Relaxed point defects in YPd2Sr (Pmmn)

Each is one defect in a periodic cell, named by the atoms that it adds and removes. Nearby atoms may have rearranged, and its site needn't be the most stable one. Unless it was free, the lattice is the bulk crystal's, which may come from another functional.

One interstitial H atom (HPd8Sr4Y4), relaxed in LDA with the lattice free:
17
Lattice="0.0002 -4.3268 -11.1998 -3.8564 -0.0169 11.2064 0.0003 0.0338 -22.413" pbc="T T T"
Pd -0.953 -3.199 -25.716
Y -0.953 -1.078 -21.259
Pd -2.937 -3.222 -20.762
Sr -0.953 -3.226 -18.266
H -0.953 -2.525 -16.027
Sr -2.869 -1.05 -15.472
Pd -0.953 -3.289 -14.532
Pd -0.953 -1.055 -12.838
Y -2.872 -3.231 -12.335
Y -0.953 -1.035 -10.053
Pd -2.826 -3.239 -9.556
Pd -2.876 -1.072 -7.871
Sr -0.953 -3.241 -6.954
Sr -2.894 -1.067 -4.265
Pd -0.953 -1.064 -1.635
Y -2.891 -3.248 -1.129
Pd -2.887 -1.089 3.335
